Relaxed point defects in Cd2AgAlTe4 (I-42m)

Each is one defect in a periodic cell, named by the atoms that it adds and removes. Nearby atoms may have rearranged, and its site needn't be the most stable one. Unless it was free, the lattice is the bulk crystal's, which may come from another functional.

One Te vacancy (Ag6Al6Cd12Te23, charge +2), relaxed in r2SCAN:
47
Lattice="-9.7067 3.2356 -6.2937 -3.2356 9.7067 6.2937 3.2356 9.7067 -6.2937" pbc="T T T"
Cd -6.42 9.645 -9.45
Te -8.043 11.379 -7.862
Te -4.914 7.978 -7.799
Te -8.051 17.836 -7.755
Te -1.579 11.348 -7.75
Al -6.48 6.455 -6.348
Ag -3.254 9.614 -6.315
Al -6.91 12.513 -5.877
Te -4.854 5.032 -4.852
Te -7.902 8.098 -4.858
Te 1.512 11.376 -4.866
Te -8.036 20.932 -4.867
Te -1.511 8.04 -4.821
Te -4.889 11.374 -4.82
Te -1.552 14.432 -4.821
Te -8.062 14.508 -4.789
Te -4.977 17.847 -4.825
Cd -6.001 2.896 -3.595
Cd -10.052 6.948 -3.617
Cd -3.138 6.494 -3.128
Cd -6.441 9.733 -3.054
Cd -0.068 9.778 -3.137
Cd -9.782 12.938 -3.106
Cd -3.257 12.983 -3.104
Cd -6.419 16.133 -3.104
Cd -0.034 16.176 -3.146
Cd -3.234 19.368 -3.147
Te -1.673 4.769 -1.473
Te -4.686 8.205 -1.511
Te -8.171 11.276 -1.467
Te -1.709 11.284 -1.464
Te -11.294 14.644 -1.47
Te -1.684 17.72 -1.473
Te -4.769 14.625 -1.428
Al -3.25 3.235 -0.058
Al -9.704 9.692 -0.051
Ag -0.006 6.475 -0.002
Al -3.211 9.735 0.031
Ag -6.463 12.929 0.023
Ag -0.064 12.942 -0.003
Al -3.212 16.19 0.012
Ag -6.077 6.857 0.385
Te -1.695 8.144 1.484
Te -4.796 11.235 1.496
Te -1.689 14.644 1.487
Cd -3.244 12.944 3.12
Ag -3.242 9.707 6.261

One Te vacancy (Ag6Al6Cd12Te23, charge -2), loosely relaxed in r2SCAN:
47
Lattice="-9.7067 3.2356 -6.2937 -3.2356 9.7067 6.2937 3.2356 9.7067 -6.2937" pbc="T T T"
Cd -6.542 9.773 -9.463
Cd -4.054 13.588 -9.328
Te -1.794 11.647 -7.95
Te -7.773 17.626 -7.904
Te -4.916 8.069 -7.811
Te -7.9 11.501 -7.728
Al -5.964 13.302 -6.517
Al -0.094 12.894 -6.376
Al -6.433 6.546 -6.303
Ag 3.192 9.662 -6.266
Ag -3.194 9.809 -6.339
Ag -9.576 16.187 -6.28
Al -6.524 19.338 -6.328
Te -8.045 8.047 -4.868
Te -1.546 8.023 -4.87
Te 1.471 11.414 -4.863
Te -5.026 4.893 -4.814
Te -4.959 11.32 -4.79
Te -7.998 14.381 -4.839
Te -4.986 17.832 -4.773
Te -7.989 20.929 -4.82
Te -1.556 14.383 -4.736
Cd -9.162 5.882 -3.259
Cd -3.247 6.412 -3.252
Cd -6.59 16.082 -3.155
Cd 0.061 9.634 -3.135
Cd -6.492 9.676 -3.145
Cd -3.298 12.769 -3.109
Cd -9.714 12.99 -3.119
Cd 0.098 16.017 -3.069
Cd -3.391 19.499 -3.077
Te -1.712 17.696 -1.553
Te -1.725 4.792 -1.477
Te -4.721 8.143 -1.493
Te -8.196 11.212 -1.459
Te -4.788 14.603 -1.49
Te -1.642 11.212 -1.416
Te -11.279 14.672 -1.436
Ag 0.032 6.561 -0.093
Al -3.213 9.682 0.04
Ag -6.51 12.942 0.013
Al -3.241 16.165 -0.032
Ag -6.135 6.752 0.4
Te -1.69 14.611 1.428
Te -1.704 8.121 1.534
Te -4.806 11.216 1.501
Cd -3.246 12.953 3.144

One Te vacancy (Ag6Al6Cd12Te23, charge +1, atomic moments summing to 0.4 μB), relaxed in r2SCAN:
47
Lattice="-9.7067 3.2356 -6.2937 -3.2356 9.7067 6.2937 3.2356 9.7067 -6.2937" pbc="T T T"
Cd -6.474 9.584 -9.498
Te -7.833 11.58 -8.075
Te -4.926 7.965 -7.828
Te -1.54 11.391 -7.759
Te -8.026 17.819 -7.763
Ag -3.276 9.643 -6.355
Al -6.469 6.467 -6.328
Ag 3.205 9.68 -6.284
Ag -9.375 10.093 -6.234
Al -7.431 11.979 -5.491
Te -1.553 8.013 -4.89
Te -4.908 11.377 -4.908
Te 1.475 11.39 -4.881
Te -8.069 14.472 -4.854
Te -8.025 20.887 -4.884
Te -4.836 5.042 -4.823
Te -7.873 8.112 -4.834
Te -1.548 14.415 -4.804
Te -4.994 17.841 -4.8
Cd -5.997 2.87 -3.628
Cd -10.035 6.929 -3.637
Cd -0.124 9.725 -3.177
Cd -3.328 12.911 -3.166
Cd -6.497 16.059 -3.157
Cd -0.009 16.159 -3.156
Cd -3.102 6.499 -3.082
Cd -6.333 9.786 -3.067
Cd -9.761 13.058 -3.096
Cd -3.236 19.366 -3.147
Te -4.691 8.192 -1.459
Te -8.164 11.282 -1.494
Te -1.734 11.267 -1.5
Te -4.789 14.602 -1.476
Te -1.684 17.699 -1.48
Te -11.323 14.657 -1.407
Te -1.552 4.921 -1.347
Al -3.202 3.307 -0.086
Al -9.669 9.691 -0.074
Ag -6.475 12.92 0.026
Ag -0.045 12.888 -0.037
Al -3.232 16.153 -0.023
Al -3.214 9.754 0.052
Ag -6.086 6.848 0.441
Te -1.713 14.581 1.427
Te -1.691 8.197 1.519
Te -4.789 11.267 1.533
Cd -3.268 13.002 3.194

One Te vacancy (Ag6Al6Cd12Te23, charge -3, atomic moments summing to 0.4 μB), relaxed in r2SCAN:
47
Lattice="-9.7067 3.2356 -6.2937 -3.2356 9.7067 6.2937 3.2356 9.7067 -6.2937" pbc="T T T"
Ag -6.435 12.904 -12.476
Cd -6.41 9.754 -9.59
Te -4.854 7.998 -7.904
Te -1.733 11.577 -7.948
Te -7.884 17.829 -7.878
Te -8.043 11.264 -7.812
Cd -4.742 14.364 -7.641
Ag -3.134 9.72 -6.406
Al -6.277 12.739 -6.385
Al -0.062 12.774 -6.361
Ag -9.538 16.143 -6.354
Al -6.346 6.477 -6.346
Al -6.585 19.442 -6.253
Te -7.946 8.123 -5.043
Te -1.476 7.982 -4.87
Te -7.948 14.31 -4.886
Te -1.564 14.462 -4.912
Te -4.914 17.848 -4.889
Te -5.127 4.836 -4.751
Te 1.631 11.518 -4.792
Te -4.896 11.168 -4.719
Te -7.853 21.081 -4.687
Cd -3.254 6.341 -3.347
Cd -6.45 16.088 -3.266
Cd 0.16 9.703 -3.229
Cd -3.201 12.871 -3.235
Cd -9.094 6.398 -3.059
Cd -6.498 9.554 -3.071
Cd -9.674 12.926 -3.134
Cd -0.024 16.067 -3.144
Cd -3.382 19.471 -3.087
Te -1.76 4.686 -1.553
Te -4.61 8.117 -1.517
Te -8.162 11.199 -1.453
Te -1.593 11.238 -1.524
Te -11.23 14.635 -1.483
Te -4.746 14.58 -1.527
Te -1.678 17.748 -1.515
Ag -6.448 6.556 -0.174
Ag -0.166 6.447 -0.115
Al -3.192 16.15 -0.069
Al -3.172 9.731 -0.032
Ag -6.548 13.028 0.041
Te -4.797 11.214 1.439
Te -1.643 14.575 1.386
Te -1.712 8.15 1.497
Cd -3.213 12.909 3.104

One Al vacancy (Ag6Al5Cd12Te24, charge -3), relaxed in r2SCAN:
47
Lattice="-9.7067 3.2356 -6.2937 -3.2356 9.7067 6.2937 3.2356 9.7067 -6.2937" pbc="T T T"
Ag -6.496 12.926 -12.518
Cd -6.634 9.787 -9.369
Te -4.946 8.068 -7.766
Te -1.57 11.419 -7.786
Te -7.99 17.855 -7.774
Te -7.921 11.505 -7.674
Te -5.033 14.39 -7.672
Ag -3.305 16.101 -6.42
Al -6.481 6.532 -6.294
Al -0.014 12.922 -6.273
Ag -3.302 9.795 -6.165
Ag -9.612 16.112 -6.171
Te -4.922 4.929 -4.872
Te -1.551 8.011 -4.855
Te -5.029 11.5 -4.915
Te -7.913 14.381 -4.913
Te -8.017 8.07 -4.823
Te 1.523 11.422 -4.762
Te -1.565 14.464 -4.801
Te -4.954 17.845 -4.816
Te -8 20.94 -4.768
Cd -3.254 6.486 -3.172
Cd -6.313 9.779 -3.222
Cd -3.29 12.743 -3.214
Cd -9.627 13.109 -3.208
Cd -6.667 16.121 -3.21
Cd -3.284 19.41 -3.154
Cd -6.56 3.403 -3.084
Cd -9.53 6.412 -3.085
Cd 0.069 9.556 -3.071
Te -4.765 14.641 -1.569
Te -1.716 4.775 -1.479
Te -8.183 11.231 -1.527
Te -1.647 11.238 -1.455
Te -1.703 17.713 -1.48
Te -4.771 8.15 -1.442
Te -11.277 14.64 -1.435
Ag 0.049 6.542 -0.164
Ag -6.453 12.931 -0.093
Al -9.705 9.725 0.003
Al -3.188 9.693 0.001
Al -3.273 16.142 -0.027
Te -1.701 14.622 1.438
Te -1.664 8.17 1.506
Te -4.775 11.235 1.47
Cd -3.214 6.441 3.139
Cd -3.228 12.951 3.147

One interstitial Te atom (Ag6Al6Cd12Te25, charge -2), relaxed in r2SCAN:
49
Lattice="-9.7067 3.2356 -6.2937 -3.2356 9.7067 6.2937 3.2356 9.7067 -6.2937" pbc="T T T"
Cd -6.277 9.801 -9.454
Te -7.951 11.45 -7.845
Te -1.393 11.474 -7.842
Te -7.953 17.918 -7.783
Te -4.922 8.059 -7.706
Te -4.901 14.483 -7.726
Ag -3.105 9.826 -6.38
Al -6.654 6.578 -6.33
Al -6.46 12.932 -6.289
Ag -9.504 9.838 -6.241
Te -5.193 5.067 -4.91
Te -4.931 11.333 -4.872
Te -8.139 14.412 -4.922
Te -4.986 17.89 -4.908
Te -7.918 21.065 -4.86
Te -1.487 8.206 -4.812
Te -8.012 8.115 -4.726
Te 1.587 11.399 -4.74
Te -1.553 14.404 -4.746
Cd -6.786 16.329 -3.407
Cd -3.001 6.287 -3.279
Cd -6.405 3.286 -3.14
Cd -9.658 6.488 -3.122
Cd -6.318 9.648 -3.055
Cd -0.042 9.822 -3.07
Cd -3.302 12.836 -3.133
Cd -9.753 12.937 -3.115
Cd -0.083 16.177 -3.076
Cd -3.25 19.091 -2.999
Te -4.719 14.998 -2.089
Te -4.663 7.929 -1.57
Te -8.06 11.298 -1.529
Te -11.327 14.618 -1.475
Te -1.81 11.207 -1.364
Te -1.747 17.524 -1.254
Te -1.546 4.831 -1.167
Ag -6.754 13.564 -0.68
Al -9.646 9.807 -0.051
Ag -0.004 12.977 -0.092
Ag -6.417 6.457 0.039
Ag -0.086 19.371 -0.013
Al -3.148 3.279 0.085
Al -3.215 9.404 0.053
Al -3.421 15.89 0.225
Te -4.957 14.056 1.331
Te -1.596 8.005 1.558
Te -4.711 10.656 1.626
Te -1.396 14.666 1.575
Cd -3.225 12.906 3.132

One interstitial Te atom (Ag6Al6Cd12Te25, charge -1, atomic moments summing to 0.6 μB), relaxed in r2SCAN:
49
Lattice="-9.7067 3.2356 -6.2937 -3.2356 9.7067 6.2937 3.2356 9.7067 -6.2937" pbc="T T T"
Cd -6.28 9.779 -9.4
Cd -3.234 12.959 -9.404
Te -7.959 11.446 -7.83
Te -1.423 11.453 -7.845
Te -7.943 17.907 -7.769
Te -4.897 8.033 -7.686
Te -4.916 14.493 -7.718
Ag -3.125 9.824 -6.366
Al -6.639 6.557 -6.338
Ag 3.166 9.667 -6.29
Ag -9.58 9.77 -6.343
Al -6.474 12.942 -6.284
Ag -3.188 16.158 -6.258
Te -4.933 11.352 -4.872
Te -8.129 14.427 -4.894
Te -4.96 17.866 -4.863
Te -5.219 5.054 -4.842
Te -8.041 8.106 -4.784
Te -1.465 8.259 -4.794
Te 1.598 11.423 -4.776
Te -1.525 14.432 -4.775
Te -7.942 21.025 -4.843
Cd -3.094 6.428 -3.291
Cd -6.731 16.288 -3.348
Cd -3.246 12.827 -3.176
Cd -9.745 12.891 -3.152
Cd -9.654 6.49 -3.129
Cd -6.349 9.648 -3.112
Cd 0.004 9.86 -3.059
Cd -0.044 16.166 -3.078
Cd -3.233 19.138 -3.005
Te -4.731 14.874 -1.944
Te -4.706 7.996 -1.536
Te -8.082 11.26 -1.529
Te -11.29 14.576 -1.476
Te -1.581 4.775 -1.354
Te -1.777 11.238 -1.364
Te -1.72 17.547 -1.287
Ag -6.812 13.481 -0.531
Ag 0.011 12.991 -0.07
Al -3.162 3.257 0.032
Al -3.197 9.461 0.042
Al -9.648 9.774 -0.013
Al -3.346 15.994 0.244
Te -4.949 14.198 1.318
Te -1.61 7.992 1.507
Te -4.72 10.745 1.598
Te -1.409 14.663 1.599
Cd -3.163 12.809 3.061

One interstitial Al atom (Ag6Al7Cd12Te24, charge +3), relaxed in r2SCAN:
49
Lattice="-9.7067 3.2356 -6.2937 -3.2356 9.7067 6.2937 3.2356 9.7067 -6.2937" pbc="T T T"
Cd -6.15 9.921 -9.114
Te -4.965 14.507 -7.777
Te -4.851 7.952 -7.681
Te -8.091 11.37 -7.723
Te -1.639 11.52 -7.74
Te -8.032 17.929 -7.731
Ag -3.262 9.807 -6.295
Ag 3.171 9.788 -6.255
Al -6.514 12.984 -6.331
Ag -3.264 16.143 -6.328
Al -6.481 19.456 -6.254
Al -6.454 6.445 -6.212
Ag -9.706 9.638 -6.217
Te -5.057 11.377 -4.851
Te -8.144 14.431 -4.863
Te -4.855 4.891 -4.829
Te -7.979 8.015 -4.779
Te -1.632 8.099 -4.793
Te 1.568 11.539 -4.809
Te -1.528 14.577 -4.818
Te -4.92 17.862 -4.842
Te -8.073 20.997 -4.829
Cd -3.277 12.951 -3.457
Cd 0.293 9.562 -3.407
Cd -6.749 16.311 -3.415
Cd -6.52 3.316 -3.199
Cd -3.291 6.488 -3.13
Cd -9.695 6.564 -3.083
Cd -6.523 9.724 -3.082
Cd -9.712 12.901 -3.075
Cd -0.012 16.21 -3.092
Cd -3.523 19.355 -2.946
Te -4.741 14.687 -1.557
Te -4.829 8.152 -1.463
Te -1.882 11.315 -1.452
Te -1.705 17.808 -1.464
Te -1.749 4.862 -1.425
Te -8.131 11.292 -1.39
Te -11.205 14.604 -1.401
Al -3.271 3.289 0.016
Al -3.248 9.556 0.045
Ag -6.304 12.919 0.025
Al -3.39 12.955 -0.007
Ag 0.011 12.976 -0.038
Al -3.304 16.35 -0.001
Te -1.886 14.603 1.444
Te -1.661 8.126 1.524
Te -4.694 11.209 1.603
Cd -3.236 12.97 3.471

Te in place of one Ag atom (Ag5Al6Cd12Te25, charge +1), loosely relaxed in r2SCAN:
48
Lattice="-9.7067 3.2356 -6.2937 -3.2356 9.7067 6.2937 3.2356 9.7067 -6.2937" pbc="T T T"
Cd -6.531 9.627 -9.384
Te -4.844 8.063 -7.762
Te -7.99 11.418 -7.774
Te -1.559 11.455 -7.799
Te -4.917 14.493 -7.81
Te -7.979 17.825 -7.795
Al -6.401 6.519 -6.337
Ag -9.695 9.75 -6.29
Ag -3.206 9.766 -6.302
Al -6.45 12.967 -6.301
Ag -9.695 16.16 -6.312
Te 2.66 9.155 -5.802
Te -7.967 8.055 -4.864
Te -4.893 4.954 -4.843
Te -1.563 8.03 -4.839
Te -4.9 11.43 -4.843
Te -7.988 14.51 -4.839
Te -1.554 14.553 -4.805
Te -4.861 17.847 -4.819
Te 1.296 11.572 -4.72
Te -7.845 20.715 -4.733
Cd -6.453 3.309 -3.204
Cd -9.607 6.503 -3.207
Cd -3.242 6.499 -3.158
Cd -6.432 9.728 -3.182
Cd -3.232 12.946 -3.15
Cd -6.469 16.187 -3.156
Cd -0.079 9.642 -3.071
Cd -9.693 13.06 -3.104
Te -1.873 17.526 -1.598
Te -1.653 4.841 -1.507
Te -4.771 8.189 -1.488
Te -8.132 11.263 -1.529
Te -1.714 11.268 -1.459
Te -4.84 14.575 -1.486
Te -11.196 14.658 -1.38
Al -3.295 3.382 -0.11
Al -9.579 9.629 -0.111
Ag -6.448 6.482 -0.048
Al -3.246 9.72 0.01
Ag -6.489 12.889 0.028
Al -3.347 16.059 0.069
Te -1.632 8.247 1.475
Te -4.717 11.301 1.507
Te -1.687 14.599 1.465
Cd -3.049 6.445 3.044
Cd -6.508 9.855 3.058
Cd -3.135 12.92 3.234

Te in place of one Ag atom (Ag5Al6Cd12Te25, charge +2, atomic moments summing to 0.6 μB), relaxed in r2SCAN:
48
Lattice="-9.7067 3.2356 -6.2937 -3.2356 9.7067 6.2937 3.2356 9.7067 -6.2937" pbc="T T T"
Cd -6.522 9.639 -9.378
Te -4.907 7.999 -7.761
Te -7.995 11.427 -7.799
Te -1.58 11.42 -7.781
Te -4.933 14.493 -7.799
Te -7.996 17.825 -7.776
Ag -3.252 9.724 -6.308
Ag -9.687 9.76 -6.316
Al -6.463 12.961 -6.297
Ag -9.695 16.153 -6.301
Al -6.427 6.505 -6.234
Te 2.899 9.38 -5.971
Te -4.886 4.929 -4.826
Te -1.57 8.034 -4.835
Te -8.003 8.063 -4.844
Te -4.912 11.418 -4.85
Te -8.003 14.501 -4.822
Te -1.576 14.549 -4.795
Te -4.865 17.831 -4.807
Te 1.304 11.585 -4.739
Te -7.82 20.721 -4.742
Cd -6.445 3.31 -3.16
Cd -9.626 6.511 -3.173
Cd -6.421 9.72 -3.178
Cd -3.242 12.927 -3.155
Cd -3.249 6.504 -3.145
Cd -0.092 9.655 -3.077
Cd -9.659 12.943 -3.144
Cd -6.468 16.171 -3.15
Te -1.82 17.58 -1.564
Te -1.679 4.845 -1.483
Te -4.776 8.182 -1.478
Te -8.104 11.255 -1.504
Te -1.707 11.275 -1.46
Te -4.789 14.616 -1.485
Te -11.185 14.67 -1.458
Al -3.337 3.381 -0.108
Ag -6.457 6.474 -0.055
Al -9.562 9.606 -0.115
Al -3.236 9.713 -0.005
Ag -6.455 12.919 0.012
Al -3.323 16.077 0.108
Te -1.647 8.215 1.46
Te -4.73 11.284 1.483
Te -1.676 14.592 1.488
Cd -3.059 6.425 3.047
Cd -6.525 9.863 3.049
Cd -3.243 12.955 3.201

Ag in place of one Te atom (Ag7Al6Cd12Te23, charge +3), relaxed in r2SCAN:
48
Lattice="-9.7067 3.2356 -6.2937 -3.2356 9.7067 6.2937 3.2356 9.7067 -6.2937" pbc="T T T"
Ag -7.169 12.245 -10.07
Cd -6.375 9.541 -9.385
Te -4.839 7.971 -7.745
Te -8.126 11.3 -7.692
Te -1.574 11.339 -7.716
Te -8.033 17.88 -7.733
Ag -9.644 3.332 -6.304
Al -6.445 6.476 -6.313
Ag -3.244 9.64 -6.256
Ag -9.704 16.217 -6.246
Al -6.86 12.566 -5.819
Te -4.806 5.061 -4.838
Te -1.479 8.065 -4.797
Te -7.823 8.151 -4.82
Te -4.835 11.429 -4.79
Te 1.507 11.484 -4.798
Te -1.515 14.477 -4.8
Te -4.942 17.889 -4.802
Te -7.94 20.937 -4.807
Te -8.024 14.551 -4.75
Cd -9.989 7.057 -3.592
Cd -5.937 2.971 -3.53
Cd -3.127 6.541 -3.109
Cd -0.176 9.826 -3.056
Cd -9.744 12.96 -3.087
Cd -3.222 13.048 -3.085
Cd -6.354 16.153 -3.092
Cd -3.202 19.394 -3.116
Cd -6.389 9.813 -3.007
Te -1.685 4.754 -1.5
Te -4.659 8.242 -1.494
Te -11.245 14.69 -1.466
Te -8.129 11.337 -1.432
Te -1.707 11.37 -1.388
Te -4.725 14.668 -1.392
Te -1.633 17.779 -1.424
Al -3.285 3.273 -0.086
Al -9.633 9.693 -0.083
Al -3.166 16.231 0.032
Al -3.198 9.764 0.055
Ag -6.404 12.967 0.058
Ag -0.154 6.298 0.184
Ag -6.041 6.902 0.41
Te -1.673 8.189 1.515
Te -4.779 11.252 1.521
Te -1.661 14.663 1.507
Cd -3.217 12.947 3.119
Cd -3.251 6.519 3.176

Ag in place of one Te atom (Ag7Al6Cd12Te23, charge -3), relaxed in r2SCAN:
48
Lattice="-9.7067 3.2356 -6.2937 -3.2356 9.7067 6.2937 3.2356 9.7067 -6.2937" pbc="T T T"
Cd -5.464 14.251 -10.076
Cd -6.471 9.852 -9.533
Te -1.741 11.612 -8.02
Te -4.937 8.088 -7.859
Te -7.689 17.506 -7.892
Te -8.076 11.391 -7.752
Ag -5.461 15.143 -7.46
Ag -3.281 9.892 -6.413
Al -0.161 12.899 -6.374
Al -6.572 13.252 -6.386
Al -6.446 6.593 -6.293
Ag -9.648 9.597 -6.266
Ag -9.622 16.266 -6.304
Al -6.532 19.217 -6.303
Ag 3.16 9.646 -6.152
Te -4.887 4.967 -4.92
Te -1.55 8.122 -4.944
Te -5.056 11.486 -4.891
Te -4.843 17.71 -4.865
Te 1.434 11.536 -4.842
Te -1.548 14.509 -4.757
Te -7.846 20.912 -4.825
Te -8.076 7.866 -4.723
Te -8.271 14.417 -4.628
Cd -3.211 6.539 -3.274
Cd -6.517 9.692 -3.269
Cd 0.062 9.727 -3.198
Cd -3.288 12.884 -3.201
Cd -6.543 16.122 -3.205
Cd -3.351 19.396 -3.107
Cd 0.184 15.918 -2.993
Cd -9.858 12.861 -2.941
Cd -6.275 4.678 -2.273
Te -1.789 4.819 -1.492
Te -4.668 8.286 -1.534
Te -1.643 11.299 -1.477
Te -4.8 14.62 -1.489
Te -1.647 17.67 -1.524
Te -8.186 11.135 -1.438
Te -11.345 14.7 -1.373
Ag -6.312 6.445 -0.159
Al -3.147 9.729 0.021
Ag -6.465 12.859 -0.018
Al -3.25 16.2 -0.042
Te -1.711 8.084 1.529
Te -4.768 11.198 1.519
Te -1.732 14.664 1.464
Cd -3.282 12.981 3.174

Ag in place of one Te atom (Ag7Al6Cd12Te23, charge +2, atomic moments summing to 0.4 μB), relaxed in r2SCAN:
48
Lattice="-9.7067 3.2356 -6.2937 -3.2356 9.7067 6.2937 3.2356 9.7067 -6.2937" pbc="T T T"
Ag -7.235 12.198 -10.153
Cd -6.432 9.574 -9.359
Te -4.854 8 -7.742
Te -8.075 11.335 -7.683
Te -1.56 11.364 -7.746
Te -8.004 17.88 -7.741
Ag -9.657 3.353 -6.328
Al -6.448 6.486 -6.32
Ag -3.227 9.661 -6.276
Ag -9.69 16.23 -6.267
Al -7.196 12.211 -5.349
Te -4.802 5.066 -4.853
Te -7.81 8.145 -4.815
Te -1.489 8.075 -4.809
Te -4.755 11.47 -4.824
Te 1.479 11.49 -4.798
Te -1.501 14.476 -4.779
Te -7.989 14.617 -4.772
Te -4.932 17.885 -4.801
Te -7.944 20.918 -4.838
Cd -5.939 2.947 -3.588
Cd -9.984 7.044 -3.613
Cd -3.128 6.55 -3.109
Cd -6.302 9.864 -3.083
Cd -9.693 13.047 -3.142
Cd -3.215 13.019 -3.065
Cd -6.381 16.166 -3.08
Cd -0.149 9.764 -3.006
Te -1.669 4.788 -1.482
Te -4.673 8.238 -1.483
Te -8.128 11.326 -1.49
Te -11.25 14.696 -1.47
Te -1.689 11.349 -1.375
Te -4.723 14.676 -1.401
Te -1.64 17.768 -1.424
Al -3.277 3.294 -0.091
Al -9.605 9.707 -0.089
Ag -6.427 12.954 0.018
Al -3.175 16.223 0.047
Ag -0.083 6.382 0.142
Al -3.194 9.751 0.061
Ag -6.038 6.879 0.418
Te -1.667 8.207 1.532
Te -4.782 11.259 1.506
Te -1.665 14.647 1.497
Cd -3.236 12.958 3.125
Cd -3.226 6.524 3.181
Cd -6.43 9.686 3.166

Ag in place of one Te atom (Ag7Al6Cd12Te23, charge -2, atomic moments summing to 0.4 μB), loosely relaxed in r2SCAN:
48
Lattice="-9.7067 3.2356 -6.2937 -3.2356 9.7067 6.2937 3.2356 9.7067 -6.2937" pbc="T T T"
Cd -6.509 9.837 -9.452
Te -1.803 11.683 -7.981
Te -7.715 17.58 -7.913
Te -4.886 8.122 -7.846
Te -7.982 11.469 -7.693
Ag -4.835 14.584 -7.375
Al -6.417 6.587 -6.379
Ag -3.179 9.859 -6.359
Al -0.119 12.918 -6.384
Ag 3.154 9.662 -6.286
Ag -9.576 16.236 -6.31
Al -6.511 19.283 -6.309
Al -6.346 13.116 -6.166
Te -4.865 4.982 -4.99
Te -8.021 8.066 -4.919
Te -1.521 8.085 -4.867
Te 1.471 11.435 -4.886
Te -7.985 20.944 -4.876
Te -1.555 14.428 -4.753
Te -4.923 17.813 -4.783
Te -4.982 11.291 -4.715
Te -8.159 14.414 -4.669
Cd -6.996 3.897 -3.383
Cd -9.097 5.864 -3.411
Cd -3.222 6.485 -3.243
Cd -6.526 16.117 -3.151
Cd -6.505 9.598 -3.087
Cd 0.069 9.718 -3.12
Cd -3.256 12.826 -3.129
Cd -3.413 19.495 -3.058
Cd -9.824 12.889 -3.026
Cd 0.102 15.952 -3.022
Te -1.706 17.692 -1.569
Te -1.739 4.782 -1.514
Te -4.716 8.12 -1.457
Te -4.754 14.62 -1.485
Te -8.198 11.175 -1.441
Te -1.638 11.254 -1.409
Te -11.309 14.694 -1.421
Ag -0.049 6.532 -0.091
Ag -6.423 12.856 -0.054
Al -3.202 9.683 0.032
Al -3.224 16.203 -0.022
Ag -6.317 6.544 0.155
Te -1.666 14.662 1.447
Te -1.746 8.086 1.547
Te -4.792 11.192 1.518
Cd -3.24 12.967 3.112

Ag in place of one Al atom (Ag7Al5Cd12Te24, charge -2), relaxed in r2SCAN:
48
Lattice="-9.7067 3.2356 -6.2937 -3.2356 9.7067 6.2937 3.2356 9.7067 -6.2937" pbc="T T T"
Cd -6.572 9.728 -9.455
Te -4.966 8.082 -7.762
Te -8.102 11.336 -7.837
Te -1.574 11.406 -7.804
Te -4.855 14.564 -7.83
Te -7.993 17.862 -7.782
Al -6.489 6.532 -6.293
Ag -3.238 9.727 -6.265
Ag -6.468 12.93 -6.302
Al -0.04 12.922 -6.29
Al -6.469 19.413 -6.288
Ag 3.197 9.686 -6.237
Ag -9.66 16.192 -6.245
Te -4.9 4.946 -4.904
Te -1.567 7.989 -4.867
Te -8.012 8.092 -4.833
Te 1.509 11.422 -4.795
Te -1.557 14.464 -4.787
Te -4.946 17.853 -4.804
Te -8.004 20.941 -4.798
Te -4.853 11.33 -4.745
Te -8.072 14.547 -4.74
Cd -6.487 3.34 -3.173
Cd -9.615 6.468 -3.166
Cd -3.258 6.479 -3.173
Cd -0.003 9.629 -3.157
Cd -3.258 19.412 -3.156
Cd -6.378 9.715 -3.129
Cd -3.226 12.83 -3.124
Cd -9.694 13.043 -3.115
Cd -6.574 16.183 -3.124
Cd 0.012 16.16 -3.148
Te -1.748 4.753 -1.494
Te -8.175 11.233 -1.488
Te -4.762 14.641 -1.532
Te -1.7 17.714 -1.48
Te -4.73 8.144 -1.42
Te -1.618 11.236 -1.433
Te -11.305 14.653 -1.407
Ag -0.051 6.469 -0.089
Ag -6.436 12.923 -0.071
Ag -6.467 6.466 -0.02
Al -3.173 9.702 0.017
Al -3.259 16.155 -0.019
Te -1.729 14.608 1.435
Te -1.664 8.168 1.524
Te -4.767 11.233 1.471
Cd -3.24 12.943 3.154

Ag in place of one Al atom (Ag7Al5Cd12Te24, charge -1, atomic moments summing to 0.7 μB), relaxed in r2SCAN:
48
Lattice="-9.7067 3.2356 -6.2937 -3.2356 9.7067 6.2937 3.2356 9.7067 -6.2937" pbc="T T T"
Cd -6.556 9.735 -9.476
Te -4.964 8.085 -7.77
Te -8.111 11.316 -7.834
Te -1.583 11.409 -7.802
Te -4.841 14.564 -7.826
Te -7.993 17.847 -7.774
Al -6.483 6.524 -6.298
Ag -3.258 9.746 -6.272
Ag -6.474 12.931 -6.34
Al -0.037 12.923 -6.298
Al -6.472 19.407 -6.282
Ag 3.198 9.695 -6.241
Ag -9.648 16.171 -6.248
Te -4.897 4.946 -4.903
Te -1.574 8.005 -4.863
Te -8.013 8.085 -4.84
Te 1.516 11.424 -4.798
Te -1.552 14.472 -4.796
Te -4.937 17.851 -4.809
Te -8.006 20.949 -4.808
Te -4.887 11.366 -4.72
Te -8.047 14.506 -4.715
Cd -6.482 3.334 -3.188
Cd -9.618 6.468 -3.171
Cd -3.258 6.471 -3.173
Cd 0.009 9.64 -3.17
Cd -3.258 19.41 -3.154
Cd -6.419 9.702 -3.113
Cd -3.204 12.873 -3.117
Cd -9.718 13.009 -3.094
Cd -6.54 16.199 -3.119
Cd 0.009 16.16 -3.141
Te -1.745 4.756 -1.494
Te -8.177 11.234 -1.477
Te -4.767 14.637 -1.516
Te -1.695 17.721 -1.478
Te -4.731 8.154 -1.438
Te -1.616 11.231 -1.439
Te -11.302 14.654 -1.415
Ag -0.059 6.463 -0.071
Ag -6.439 12.92 -0.059
Ag -6.453 6.473 -0.022
Al -3.186 9.705 0.022
Al -3.251 16.164 -0.028
Te -1.722 14.598 1.439
Te -1.671 8.161 1.518
Te -4.773 11.236 1.474
Cd -3.249 12.938 3.157
